Relaxed point defects in La4Bi2O9 (P1)

Each is one defect in a periodic cell, named by the atoms that it adds and removes. Nearby atoms may have rearranged, and its site needn't be the most stable one. Unless it was free, the lattice is the bulk crystal's, which may come from another functional.

Pb in place of one Bi atom (Bi7La16O36Pb, charge -1), loosely relaxed in r2SCAN:
60
Lattice="5.2116 -2.9928 8.7856 -6.417 -2.8743 8.8756 0.3817 -11.6773 0.1182" pbc="T T T"
O -1.058 -1.445 1.518
O -0.764 -10.307 1.819
O -0.964 -4.473 1.818
La 0.295 -8.745 3.195
La 0.126 -2.928 3.164
O -0.964 -6.951 4.384
O -0.811 -12.916 4.46
O 0.708 -10.019 4.986
O 0.736 -4.073 5.064
La -0.07 -11.658 6.424
Pb 2.467 -8.891 6.446
La -0.225 -5.843 6.406
Bi 2.282 -3.072 6.494
Bi -3.325 -8.86 6.62
Bi -3.526 -3.012 6.578
O 3.983 -4.454 7.367
O -1.817 -4.431 7.435
O -1.67 -10.265 7.485
O 4.224 -10.329 7.469
O 1.399 -13.196 7.623
O 4.273 -13.197 7.637
O -4.583 -7.274 7.631
O -1.723 -7.33 7.646
O 4.156 -7.295 7.631
O -1.548 -13.165 7.744
O -4.415 -13.11 7.699
O 1.173 -7.268 7.714
O 1.339 -10.232 7.93
O 1.231 -4.308 7.906
O -4.405 -10.097 8.018
O -4.588 -4.262 7.979
La -0.363 -8.764 8.823
La -0.2 -14.579 8.901
La 2.764 -5.93 8.937
La 2.924 -11.723 8.95
La -3.035 -5.886 8.987
La -2.866 -11.7 9.058
O 4.292 -10.262 10.348
O -1.68 -4.384 10.334
O -1.479 -10.227 10.399
O -1.544 -7.404 10.631
O -1.35 -13.251 10.697
O 1.695 -10.992 11.123
O -4.277 -5.132 11.119
O 1.503 -5.112 11.059
O -4.09 -10.939 11.164
Bi 2.994 -9.218 11.63
Bi 3.224 -15.068 11.704
Bi -2.623 -15.012 11.715
Bi -2.788 -9.168 11.665
La -0.477 -5.834 11.979
La -0.286 -11.684 12.052
O -1.5 -9.86 13.194
O -1.375 -15.731 13.258
O 0.116 -6.925 13.913
O 0.324 -12.828 13.951
La -0.839 -8.743 15.221
La -0.662 -14.58 15.272
La -0.838 -17.491 17.72
La -1.021 -11.666 17.661

Pb in place of one Bi atom (Bi7La16O36Pb, charge +1), loosely relaxed in r2SCAN:
60
Lattice="5.2116 -2.9928 8.7856 -6.417 -2.8743 8.8756 0.3817 -11.6773 0.1182" pbc="T T T"
O -0.847 -7.313 1.57
O -0.903 -4.434 1.681
O -0.707 -10.298 1.927
La 0.394 -8.718 3.239
La 0.12 -2.89 3.15
O -0.651 -12.651 4.428
O -0.903 -6.977 4.377
O 0.705 -3.988 5.103
O 1.365 -9.658 5.238
La -0.259 -5.815 6.394
La -0.018 -11.665 6.51
Bi 2.272 -3.106 6.541
Bi -3.531 -3.021 6.532
Bi -3.396 -8.861 6.608
Pb 2.459 -8.941 6.861
O 4.091 -10.332 7.415
O -1.66 -10.247 7.437
O 3.957 -7.517 7.432
O 4.003 -4.537 7.432
O -1.841 -4.401 7.433
O -4.678 -7.275 7.647
O -1.763 -7.284 7.634
O 1.174 -7.334 7.649
O 1.42 -13.197 7.669
O 4.301 -13.217 7.719
O -4.398 -13.125 7.668
O -1.485 -13.114 7.687
O -4.599 -4.263 7.926
O 1.209 -4.347 7.937
O -4.441 -10.119 8.006
O 1.32 -10.244 8.152
La -0.221 -14.587 8.915
La -0.481 -8.72 8.858
La -6.002 -14.536 8.965
La -2.87 -11.704 9.028
La -3.084 -5.856 8.984
La 2.743 -5.906 8.999
La 2.953 -11.833 9.077
O -1.7 -4.387 10.345
O 4.122 -4.422 10.312
O -1.513 -10.231 10.396
O -1.593 -7.399 10.636
O -1.388 -13.245 10.674
O -4.15 -10.884 11.089
O -4.338 -5.06 11.084
O 1.532 -5.144 11.073
O 1.773 -11.042 11.236
Bi 3.032 -9.268 11.631
Bi -2.62 -14.998 11.74
Bi 3.225 -15.011 11.698
Bi -2.807 -9.145 11.664
La -0.301 -11.691 12.046
La -0.474 -5.834 11.974
O -1.537 -9.892 13.184
O -1.367 -15.758 13.273
O 0.124 -6.986 13.89
O 0.279 -12.822 13.972
La -0.85 -8.736 15.165
La -0.686 -14.623 15.259
La -0.987 -11.704 17.675

Pb in place of one Bi atom (Bi7La16O36Pb, atomic moments summing to 0.8 μB), loosely relaxed in r2SCAN:
60
Lattice="5.2116 -2.9928 8.7856 -6.417 -2.8743 8.8756 0.3817 -11.6773 0.1182" pbc="T T T"
O -0.772 -10.3 1.846
O -1.003 -4.483 1.763
La 0.123 -2.947 3.138
La 0.323 -8.742 3.197
O -0.753 -12.806 4.426
O -0.941 -6.962 4.367
O 0.879 -9.854 5.142
O 0.722 -4.065 5.083
La -0.048 -11.653 6.404
La -0.256 -5.85 6.37
Bi 2.252 -3.085 6.497
Bi -3.355 -8.885 6.626
Bi 2.466 -8.923 6.554
Bi -3.514 -3.038 6.664
O 4.159 -10.309 7.433
O 3.995 -4.474 7.356
O -1.885 -4.416 7.363
O -1.618 -10.317 7.519
O -1.614 -13.252 7.6
O 1.37 -13.181 7.633
O 4.122 -7.352 7.58
O -4.598 -7.295 7.613
O 1.227 -7.346 7.579
O 4.272 -13.198 7.661
O -4.415 -13.137 7.668
O -1.701 -7.323 7.671
O 1.408 -10.171 7.95
O 1.212 -4.343 7.901
O -4.406 -10.12 8.031
O -4.614 -4.273 8.005
La -0.393 -8.757 8.844
La -0.583 -2.932 8.811
La 2.768 -5.929 8.929
La 2.94 -11.765 8.989
La -2.852 -11.712 9.092
La -3.052 -5.903 9.055
O 4.314 -10.285 10.349
O -1.646 -4.415 10.294
O 4.133 -4.442 10.289
O -1.515 -10.185 10.404
O -1.222 -13.104 10.496
O -1.537 -7.402 10.654
O 1.501 -5.102 11.01
O 1.69 -10.974 11.095
O -4.319 -5.338 11.07
O -4.104 -10.93 11.165
Bi 3 -9.223 11.62
Bi 3.21 -15.049 11.677
Bi -2.816 -9.108 11.656
Pb -2.699 -15.042 11.767
La -0.299 -11.654 12.019
La -0.476 -5.773 11.955
O -1.524 -9.78 13.191
O -1.264 -15.797 13.299
O 0.386 -6.952 13.912
O 0.288 -12.751 13.98
La -0.68 -14.601 15.232
La -0.838 -8.781 15.236
La -0.842 -17.497 17.738
La -1.016 -11.686 17.661
